Relaxed structures from a DFT study of these cases:
- the reaction Ga* + NH3(g) → Ga(NH3)* at a top Ga atom (originally bonded to 5 F) on GaF3(01-12) at its fivefold site
- the reaction Ga(NH3)* + 3 F* → Ga vacancy + GaF3(NH3)(g) at a top Ga atom (originally bonded to 5 F) on GaF3(01-12) at its fivefold site
- the reaction Ga* + 3 F* → Ga vacancy + GaF3(g) at a top Ga atom (originally bonded to 5 F) on GaF3(01-12) at its fivefold site
- the reaction Ga* + 3 F* + NH3(g) → Ga vacancy + GaF3(NH3)(g) at a top Ga atom (originally bonded to 5 F) on GaF3(01-12) at its fivefold site
- the vacancy left by removing a top Ga atom (originally bonded to 5 F) and 3 F on GaF3(01-12) at its fivefold site
- the etch reaction GaF3(s) + NH3(g) → GaF3(NH3)(g) of bulk GaF3 (R-3c)
- a top Ga atom (originally bonded to 5 F) carrying 1 NH3 on GaF3(01-12) at its fivefold site

They can include metastable forms and reference structures, such as a clean host or a free molecule. Learned potentials proposed many of the starting structures, and made any amorphous part.

A slab (F144Ga48H3N), relaxed in r2SCAN+rVV10 with the first 56 atoms held:
196
Lattice="14.2072 0 0 0.9766 14.1736 0 0 0 30" pbc="T T F"
F 6.819 0.623 6
F 13.922 0.623 6
F 3.511 4.167 6.001
F 10.614 4.166 6
F 7.306 7.71 6
F 14.411 7.71 6
F 3.999 11.253 6
F 11.103 11.253 6
F 2.131 0.551 7.268
F 9.235 0.551 7.268
F 4.355 1.89 7.332
F 11.459 1.89 7.331
F 5.927 4.095 7.269
F 13.031 4.095 7.268
F 1.047 5.433 7.332
F 8.151 5.433 7.331
F 2.62 7.638 7.269
F 9.723 7.638 7.268
F 4.843 8.977 7.332
F 11.947 8.977 7.331
F 6.415 11.182 7.269
F 13.519 11.181 7.269
F 1.536 12.52 7.332
F 8.639 12.52 7.331
Ga 0.254 0.226 7.605
Ga 7.357 0.226 7.605
Ga 4.05 3.77 7.606
Ga 11.153 3.77 7.605
Ga 0.742 7.313 7.606
Ga 7.846 7.313 7.605
Ga 4.538 10.857 7.606
Ga 11.642 10.857 7.605
Ga 3.792 0.278 8.02
Ga 10.896 0.278 8.02
Ga 0.484 3.821 8.02
Ga 7.588 3.821 8.02
Ga 4.28 7.365 8.02
Ga 11.384 7.365 8.02
Ga 0.973 10.908 8.02
Ga 8.076 10.908 8.02
F 7.137 2.047 8.249
F 14.241 2.047 8.249
F 2.252 3.317 8.225
F 9.355 3.317 8.225
F 3.829 5.591 8.25
F 10.933 5.591 8.249
F 6.048 6.86 8.226
F 13.151 6.86 8.225
F 7.626 9.134 8.249
F 14.729 9.134 8.25
F 2.74 10.403 8.226
F 9.844 10.403 8.225
F 4.318 12.678 8.249
F 11.421 12.678 8.249
F 6.536 13.947 8.225
F 13.639 13.947 8.225
F 4.578 3.438 9.459
F 11.673 3.446 9.465
F 1.232 7.022 9.509
F 8.375 6.99 9.462
F 5.063 10.533 9.464
F 12.161 10.537 9.467
F 1.751 14.071 9.462
F 8.855 14.078 9.466
F 3.417 0.877 9.71
F 10.519 0.879 9.709
F 7.217 4.423 9.71
F 14.312 4.417 9.707
F 3.915 7.975 9.705
F 11.029 7.972 9.712
F 7.701 11.512 9.709
F 14.805 11.496 9.714
F 2.465 4.414 10.849
F 6.268 7.976 10.842
F 5.767 0.884 10.86
F 12.869 0.889 10.857
F 1.013 2.231 10.855
F 8.117 2.245 10.876
F 9.567 4.431 10.864
F 4.833 5.776 10.853
F 11.913 5.788 10.871
F 13.378 7.984 10.944
F 1.503 9.317 10.937
F 8.607 9.334 10.872
F 2.951 11.51 10.851
F 10.049 11.524 10.856
F 5.295 12.87 10.876
F 12.397 12.877 10.873
Ga 0.465 0.463 11.212
Ga 7.572 0.469 11.217
Ga 4.27 4.009 11.206
Ga 11.373 4.013 11.216
Ga 8.065 7.556 11.213
Ga 4.75 11.091 11.215
Ga 11.853 11.1 11.219
Ga 0.972 7.542 11.321
Ga 4.024 0.47 11.478
Ga 11.127 0.476 11.478
Ga 0.72 4.001 11.467
Ga 7.824 4.019 11.479
Ga 4.528 7.551 11.463
Ga 11.621 7.565 11.482
Ga 1.203 11.099 11.481
Ga 8.309 11.106 11.477
F 2.215 0.053 11.828
F 9.318 0.057 11.83
F 3.738 2.299 11.837
F 10.832 2.303 11.837
F 6.016 3.595 11.828
F 13.115 3.585 11.828
F 0.418 5.809 11.85
F 7.531 5.847 11.839
F 2.746 7.087 11.809
F 9.807 7.141 11.82
F 4.238 9.378 11.845
F 11.31 9.396 11.838
F 6.502 10.685 11.827
F 13.597 10.692 11.836
F 0.907 12.934 11.828
F 8.015 12.934 11.841
F 0.095 1.102 12.983
F 7.202 1.107 12.988
F 3.899 4.647 12.973
F 11.009 4.646 12.989
F 7.696 8.196 12.985
F 4.386 11.73 12.986
F 11.47 11.748 12.983
F 0.709 8.082 13.124
F 4.562 0.126 13.234
F 11.661 0.135 13.237
F 1.251 3.6 13.214
F 8.361 3.679 13.237
F 5.12 7.203 13.204
F 12.119 7.211 13.234
F 1.766 10.813 13.224
F 8.842 10.766 13.237
F 2.48 1.04 14.444
F 6.277 4.577 14.449
F 1.564 5.892 14.393
F 3.039 8.128 14.374
F 6.753 11.667 14.446
F 13.847 11.712 14.432
F 9.575 1.028 14.461
F 4.879 2.433 14.452
F 11.95 2.441 14.467
F 13.382 4.544 14.517
F 8.645 5.988 14.481
F 10.062 8.122 14.465
F 5.366 9.537 14.527
F 12.427 9.547 14.475
F 2.049 13.088 14.476
F 9.133 13.075 14.48
Ga 0.677 0.705 14.67
Ga 7.774 0.699 14.677
Ga 4.48 4.227 14.653
Ga 11.567 4.239 14.682
Ga 8.265 7.787 14.674
Ga 4.952 11.34 14.678
Ga 12.055 11.341 14.668
Ga 1.263 7.709 14.923
Ga 1 4.2 15.049
Ga 4.778 7.761 15.034
Ga 4.279 0.684 15.086
Ga 11.381 0.68 15.094
Ga 8.075 4.221 15.095
Ga 11.87 7.768 15.085
Ga 1.441 11.329 15.071
Ga 8.555 11.312 15.092
F 13.665 7.285 15.319
F 0.944 9.536 15.346
F 6.131 0.245 15.375
F 13.24 0.257 15.369
F 7.611 2.374 15.435
F 2.853 3.751 15.363
F 9.921 3.775 15.374
F 4.301 5.906 15.41
F 11.384 5.905 15.437
F 6.617 7.337 15.377
F 8.1 9.459 15.436
F 3.315 10.881 15.379
F 10.409 10.892 15.375
F 4.796 13.012 15.441
F 11.892 13.011 15.443
F 0.528 2.373 15.45
F 3.927 1.263 16.69
F 11.039 1.257 16.701
F 0.74 4.765 16.705
F 7.71 4.782 16.702
F 4.384 8.223 16.696
F 11.527 8.321 16.705
F 1.117 11.893 16.691
F 8.181 11.864 16.7
N 1.718 7.373 16.822
H 2.701 7.588 17.026
H 1.502 6.396 17.051
H 1.14 7.967 17.41

A slab (F144Ga48H3N), relaxed in r2SCAN+rVV10 with the first 56 atoms held:
196
Lattice="14.2072 0 0 0.9766 14.1736 0 0 0 30" pbc="T T F"
F 6.819 0.623 6
F 13.922 0.623 6
F 3.511 4.167 6.001
F 10.614 4.166 6
F 7.306 7.71 6
F 14.411 7.71 6
F 3.999 11.253 6
F 11.103 11.253 6
F 2.131 0.551 7.268
F 9.235 0.551 7.268
F 4.355 1.89 7.332
F 11.459 1.89 7.331
F 5.927 4.095 7.269
F 13.031 4.095 7.268
F 1.047 5.433 7.332
F 8.151 5.433 7.331
F 2.62 7.638 7.269
F 9.723 7.638 7.268
F 4.843 8.977 7.332
F 11.947 8.977 7.331
F 6.415 11.182 7.269
F 13.519 11.181 7.269
F 1.536 12.52 7.332
F 8.639 12.52 7.331
Ga 0.254 0.226 7.605
Ga 7.357 0.226 7.605
Ga 4.05 3.77 7.606
Ga 11.153 3.77 7.605
Ga 0.742 7.313 7.606
Ga 7.846 7.313 7.605
Ga 4.538 10.857 7.606
Ga 11.642 10.857 7.605
Ga 3.792 0.278 8.02
Ga 10.896 0.278 8.02
Ga 0.484 3.821 8.02
Ga 7.588 3.821 8.02
Ga 4.28 7.365 8.02
Ga 11.384 7.365 8.02
Ga 0.973 10.908 8.02
Ga 8.076 10.908 8.02
F 7.137 2.047 8.249
F 14.241 2.047 8.249
F 2.252 3.317 8.225
F 9.355 3.317 8.225
F 3.829 5.591 8.25
F 10.933 5.591 8.249
F 6.048 6.86 8.226
F 13.151 6.86 8.225
F 7.626 9.134 8.249
F 14.729 9.134 8.25
F 2.74 10.403 8.226
F 9.844 10.403 8.225
F 4.318 12.678 8.249
F 11.421 12.678 8.249
F 6.536 13.947 8.225
F 13.639 13.947 8.225
F 4.578 3.438 9.459
F 11.673 3.446 9.465
F 1.232 7.022 9.509
F 8.375 6.99 9.462
F 5.064 10.533 9.464
F 12.161 10.537 9.467
F 1.751 14.071 9.461
F 8.855 14.078 9.466
F 3.417 0.877 9.71
F 10.518 0.88 9.709
F 7.217 4.423 9.711
F 14.311 4.417 9.707
F 3.915 7.976 9.705
F 11.03 7.972 9.712
F 7.701 11.511 9.709
F 14.805 11.496 9.714
F 2.465 4.414 10.848
F 6.268 7.977 10.842
F 5.768 0.885 10.86
F 12.869 0.888 10.857
F 1.012 2.231 10.854
F 8.117 2.245 10.876
F 9.567 4.431 10.864
F 4.833 5.776 10.853
F 11.913 5.788 10.871
F 13.378 7.984 10.944
F 1.503 9.317 10.937
F 8.608 9.334 10.873
F 2.951 11.51 10.852
F 10.049 11.523 10.856
F 5.295 12.871 10.876
F 12.397 12.877 10.874
Ga 0.465 0.462 11.212
Ga 7.572 0.469 11.217
Ga 4.27 4.009 11.206
Ga 11.373 4.013 11.216
Ga 8.065 7.556 11.213
Ga 4.75 11.091 11.216
Ga 11.854 11.1 11.219
Ga 0.972 7.541 11.321
Ga 4.024 0.47 11.477
Ga 11.127 0.476 11.478
Ga 0.72 4.001 11.466
Ga 7.824 4.019 11.48
Ga 4.528 7.551 11.463
Ga 11.621 7.564 11.482
Ga 1.204 11.099 11.481
Ga 8.309 11.107 11.478
F 2.215 0.053 11.828
F 9.318 0.057 11.83
F 3.738 2.3 11.836
F 10.832 2.303 11.837
F 6.016 3.595 11.828
F 13.115 3.585 11.827
F 0.418 5.808 11.849
F 7.531 5.848 11.839
F 2.746 7.087 11.809
F 9.807 7.141 11.82
F 4.239 9.379 11.845
F 11.31 9.396 11.839
F 6.502 10.685 11.827
F 13.597 10.693 11.837
F 0.907 12.934 11.828
F 8.015 12.935 11.841
F 0.095 1.101 12.983
F 7.202 1.107 12.987
F 3.9 4.648 12.972
F 11.01 4.646 12.99
F 7.696 8.195 12.986
F 4.387 11.73 12.987
F 11.471 11.748 12.984
F 0.709 8.083 13.123
F 4.562 0.126 13.234
F 11.663 0.135 13.236
F 1.251 3.598 13.212
F 8.361 3.68 13.238
F 5.12 7.203 13.203
F 12.12 7.211 13.234
F 1.766 10.812 13.225
F 8.842 10.767 13.238
F 2.479 1.038 14.445
F 4.88 2.434 14.45
F 1.561 5.891 14.389
F 3.04 8.129 14.373
F 6.755 11.668 14.449
F 13.849 11.711 14.436
F 9.576 1.029 14.457
F 11.953 2.443 14.465
F 13.382 4.546 14.52
F 6.277 4.578 14.451
F 8.645 5.988 14.487
F 10.062 8.121 14.461
F 5.367 9.538 14.528
F 12.427 9.548 14.476
F 2.048 13.087 14.474
F 9.135 13.075 14.481
Ga 0.676 0.704 14.669
Ga 7.775 0.699 14.676
Ga 4.481 4.228 14.652
Ga 11.567 4.239 14.682
Ga 8.265 7.788 14.675
Ga 4.953 11.341 14.679
Ga 12.056 11.342 14.668
Ga 1.264 7.708 14.922
Ga 1 4.199 15.046
Ga 4.778 7.762 15.034
Ga 4.28 0.685 15.086
Ga 11.381 0.683 15.092
Ga 8.075 4.22 15.097
Ga 11.869 7.769 15.085
Ga 1.443 11.328 15.073
Ga 8.556 11.312 15.093
F 13.665 7.289 15.321
F 6.132 0.244 15.373
F 13.24 0.257 15.37
F 0.527 2.372 15.448
F 7.612 2.372 15.436
F 2.853 3.75 15.362
F 9.921 3.774 15.373
F 4.3 5.907 15.41
F 11.385 5.904 15.438
F 6.617 7.338 15.378
F 0.949 9.536 15.352
F 8.102 9.459 15.437
F 3.317 10.882 15.381
F 10.41 10.893 15.376
F 4.797 13.014 15.441
F 11.891 13.013 15.441
F 3.93 1.268 16.689
F 11.038 1.26 16.698
F 0.745 4.76 16.705
F 7.709 4.773 16.707
F 4.38 8.223 16.695
F 11.52 8.319 16.704
F 1.122 11.897 16.692
F 8.185 11.861 16.703
N 1.721 7.354 16.815
H 1.501 6.375 17.037
H 2.705 7.566 17.019
H 1.144 7.944 17.408
